Relaxed structures: I41/amd Sn(100) on Pm-3m ScPd3(100)

5 cells of Sn(100) on 6 of ScPd3(100), with [01-2] along [012]; the film is strained by +3.3% and −1.7% in the plane and +0.0% along its normal. The learned potential PET-MAD placed the film on the substrate, for up to three pairs of terminations. DFT then relaxed up to 6 Å on each side of the interface, with the rest of the substrate held and the rest of the film rigid, and the same atoms of each slab alone.

The interface (Pd54Sc18Sn40), relaxed in r2SCAN+rVV10:
112
Lattice="3.9657 7.9315 0 -7.9315 7.9315 0 0 0 34.56" pbc="T T F"
Sc 0 0 6.911
Sc -3.965 3.966 6.911
Sc 0 3.966 6.911
Pd -1.988 5.946 6.915
Pd 1.977 5.946 6.915
Sc -3.965 7.931 6.911
Sc 0 7.931 6.911
Pd -5.954 9.912 6.915
Pd -1.988 9.912 6.915
Pd 1.977 9.912 6.915
Sc -3.965 11.897 6.911
Pd -1.988 13.877 6.915
Pd -0.001 1.98 8.832
Pd -1.983 3.965 8.832
Pd 1.983 3.965 8.832
Pd -3.967 5.946 8.832
Pd -0.001 5.946 8.832
Pd -5.949 7.931 8.832
Pd -1.983 7.931 8.832
Pd 1.982 7.931 8.832
Pd -3.967 9.912 8.832
Pd -0.001 9.912 8.832
Pd -1.983 11.897 8.832
Pd -3.967 13.878 8.832
Pd -1.983 1.984 10.824
Sc 0 3.964 10.846
Pd -5.949 5.95 10.824
Pd -1.983 5.95 10.824
Pd 1.982 5.95 10.824
Sc -3.966 7.93 10.846
Sc 0 7.93 10.846
Sc 3.966 7.93 10.846
Pd -5.949 9.915 10.824
Pd -1.983 9.915 10.824
Sc -3.966 11.895 10.846
Sc 0 11.895 10.846
Pd 0.01 1.985 12.798
Pd -1.979 3.977 12.803
Pd 1.979 3.96 12.806
Pd -0.003 5.946 12.801
Pd -3.963 5.951 12.802
Pd -5.946 7.937 12.806
Pd -1.987 7.92 12.803
Pd 1.984 7.933 12.807
Pd -3.976 9.911 12.798
Pd -0.001 9.914 12.802
Pd -1.984 11.896 12.807
Pd -3.966 13.88 12.798
Sc -3.954 3.984 14.718
Sc -0.001 3.972 14.728
Sc -7.919 7.929 14.717
Sc -3.965 7.925 14.729
Sc -0.011 7.912 14.718
Sc -3.978 11.899 14.717
Pd -1.957 2.006 14.758
Pd -1.982 5.948 14.829
Pd 1.982 5.936 14.776
Pd -5.948 5.961 14.776
Pd -5.948 9.913 14.82
Pd -2.01 9.89 14.758
Pd -0.001 9.914 16.638
Pd 1.98 7.955 16.677
Pd -1.98 11.874 16.676
Pd -0.019 1.968 16.799
Pd -1.983 3.93 16.835
Pd 1.979 3.995 16.793
Pd -4 5.935 16.818
Pd 0.035 5.962 16.822
Pd -5.946 7.901 16.797
Pd -1.983 7.966 16.833
Pd -3.946 9.929 16.802
Pd -3.966 13.879 16.757
Sn 0.074 3.876 18.729
Sn 2.13 6.256 18.69
Sn -4.04 8.02 18.729
Sn 1.689 9.744 18.656
Sn -1.691 10.085 18.656
Sn -2.131 13.573 18.69
Sn -7.321 8.497 18.958
Sn -4.58 11.332 18.959
Sn -3.053 4.906 19.067
Sn -0.917 6.991 19.068
Sn -0.003 4.186 21.689
Sn 2.427 6.107 21.693
Sn -3.963 7.707 21.689
Sn 1.633 9.246 21.667
Sn -1.633 10.583 21.667
Sn -2.43 13.72 21.693
Sn -7.213 9.059 21.827
Sn -4.684 10.766 21.826
Sn -3.084 4.339 21.881
Sn -0.881 7.559 21.882
Sn 0.068 3.621 24.73
Sn -3.248 5.098 24.728
Sn 2.304 6.684 24.728
Sn -0.725 6.794 24.73
Sn -4.041 8.27 24.728
Sn -7.07 8.38 24.73
Sn 1.511 9.856 24.728
Sn -1.518 9.966 24.73
Sn -4.834 11.443 24.728
Sn -2.312 13.139 24.73
Sn -0.032 4.219 27.649
Sn -3.129 4.516 27.65
Sn 2.423 6.102 27.65
Sn -0.825 7.392 27.649
Sn -3.922 7.688 27.65
Sn -7.17 8.978 27.649
Sn 1.63 9.275 27.65
Sn -1.618 10.565 27.649
Sn -4.715 10.861 27.65
Sn -2.412 13.737 27.649

The strained slab of I41/amd Sn(100) alone (Sn40), relaxed in r2SCAN+rVV10:
40
Lattice="3.9657 7.9315 0 -7.9315 7.9315 0 0 0 22.4" pbc="T T F"
Sn 0.046 3.71 6.773
Sn -3.202 5.024 6.77
Sn 2.348 6.608 6.77
Sn -0.748 6.884 6.771
Sn -3.999 8.197 6.77
Sn -7.096 8.471 6.772
Sn 1.556 9.782 6.773
Sn -1.543 10.056 6.774
Sn -4.787 11.369 6.771
Sn -2.333 13.231 6.772
Sn -0.052 4.245 9.702
Sn -3.109 4.488 9.7
Sn 2.443 6.073 9.7
Sn -0.846 7.416 9.701
Sn -3.903 7.661 9.7
Sn -7.192 9.004 9.703
Sn 1.648 9.243 9.701
Sn -1.639 10.594 9.703
Sn -4.696 10.831 9.7
Sn -2.431 13.764 9.702
Sn 0.074 3.624 12.663
Sn -3.242 5.101 12.66
Sn 2.31 6.687 12.66
Sn -0.719 6.797 12.663
Sn -4.035 8.273 12.66
Sn -7.064 8.383 12.663
Sn 1.517 9.859 12.66
Sn -1.512 9.969 12.663
Sn -4.828 11.446 12.66
Sn -2.306 13.142 12.663
Sn -0.026 4.222 15.581
Sn -3.123 4.519 15.582
Sn 2.429 6.105 15.582
Sn -0.819 7.395 15.581
Sn -3.916 7.691 15.582
Sn -7.164 8.981 15.581
Sn 1.636 9.278 15.582
Sn -1.612 10.568 15.581
Sn -4.71 10.864 15.582
Sn -2.406 13.74 15.581

The interface (Pd54Sc18Sn40), relaxed in r2SCAN+rVV10:
112
Lattice="3.9657 7.9315 0 -7.9315 7.9315 0 0 0 34.56" pbc="T T F"
Pd -0.001 1.983 6.822
Pd -1.985 3.967 6.822
Pd 1.98 3.967 6.822
Pd -3.967 5.949 6.822
Pd -0.001 5.949 6.822
Pd -5.951 7.932 6.822
Pd -1.985 7.932 6.822
Pd 1.981 7.932 6.822
Pd -3.967 9.915 6.822
Pd -0.001 9.915 6.822
Pd -1.985 11.898 6.822
Pd -3.967 13.88 6.822
Sc 0 0.001 8.678
Sc -3.965 3.966 8.678
Sc 0 3.966 8.678
Sc -3.965 7.932 8.678
Sc 0 7.932 8.678
Sc -3.965 11.898 8.678
Pd -1.984 1.985 8.751
Pd -5.95 5.95 8.751
Pd -1.984 5.95 8.751
Pd 1.982 5.95 8.751
Pd -5.95 9.916 8.751
Pd -1.984 9.916 8.751
Pd 0 1.983 10.711
Pd -1.984 3.966 10.71
Pd 1.981 3.966 10.71
Pd -3.966 5.949 10.711
Pd 0 5.949 10.711
Pd -5.95 7.932 10.71
Pd -1.984 7.932 10.71
Pd 1.982 7.932 10.71
Pd -3.966 9.915 10.711
Pd 0 9.915 10.711
Pd -1.984 11.897 10.71
Pd -3.966 13.88 10.711
Sc 0 3.965 12.607
Sc -3.966 7.931 12.611
Sc -0.003 7.936 12.612
Sc -3.967 11.9 12.608
Sc -0.001 11.895 12.609
Sc -3.965 15.859 12.613
Pd -1.987 5.955 12.684
Pd 1.985 5.955 12.684
Pd -5.946 9.909 12.684
Pd -1.978 9.909 12.686
Pd 1.98 9.909 12.684
Pd -1.989 13.885 12.686
Pd -1.999 3.974 14.645
Pd -5.934 11.889 14.644
Pd -0.014 1.977 14.659
Pd -3.99 5.963 14.667
Pd 0.012 5.956 14.658
Pd -5.949 7.945 14.68
Pd -1.984 7.918 14.681
Pd 1.982 7.932 14.689
Pd -3.943 9.899 14.666
Pd 0.003 9.906 14.674
Pd -1.984 11.897 14.661
Pd -3.971 13.887 14.674
Sc 0 3.969 16.386
Sc -3.945 11.876 16.429
Sc -0.023 11.916 16.429
Sc -0.014 0.02 16.457
Sc -3.967 7.932 16.483
Sc 0.014 7.913 16.459
Pd -2.001 5.923 16.711
Pd -5.934 9.939 16.709
Pd -2.001 2.031 16.78
Pd 2.002 5.901 16.78
Pd -1.938 9.885 16.76
Pd -2.03 13.909 16.76
Sn 1.632 3.756 18.848
Sn -1.638 4.164 18.846
Sn -2.107 7.544 18.901
Sn -5.835 8.313 18.898
Sn -0.094 10.085 18.864
Sn -3.879 13.705 18.861
Sn -4.528 5.486 18.982
Sn -3.41 10.371 18.982
Sn -0.923 1.046 19.103
Sn 0.904 6.863 19.103
Sn -1.67 4.661 21.821
Sn -0.011 9.663 21.819
Sn -6.269 11.188 21.822
Sn -3.962 14.115 21.818
Sn -0.916 1.62 21.945
Sn -4.744 4.866 21.883
Sn 0.909 6.299 21.945
Sn -2.43 7.782 21.859
Sn -5.508 8.066 21.857
Sn -3.193 10.983 21.883
Sn -0.73 0.84 24.835
Sn 1.507 3.902 24.832
Sn -1.523 4.012 24.835
Sn -4.839 5.489 24.832
Sn 0.713 7.075 24.832
Sn -2.316 7.185 24.835
Sn -5.632 8.661 24.832
Sn -0.08 10.248 24.832
Sn -3.109 10.357 24.835
Sn -3.902 13.53 24.835
Sn -0.83 1.438 27.753
Sn 1.625 3.321 27.755
Sn -1.623 4.611 27.753
Sn -4.72 4.907 27.755
Sn 0.832 6.493 27.755
Sn -2.416 7.783 27.753
Sn -5.513 8.079 27.755
Sn 0.039 9.666 27.755
Sn -3.209 10.956 27.753
Sn -4.002 14.128 27.753
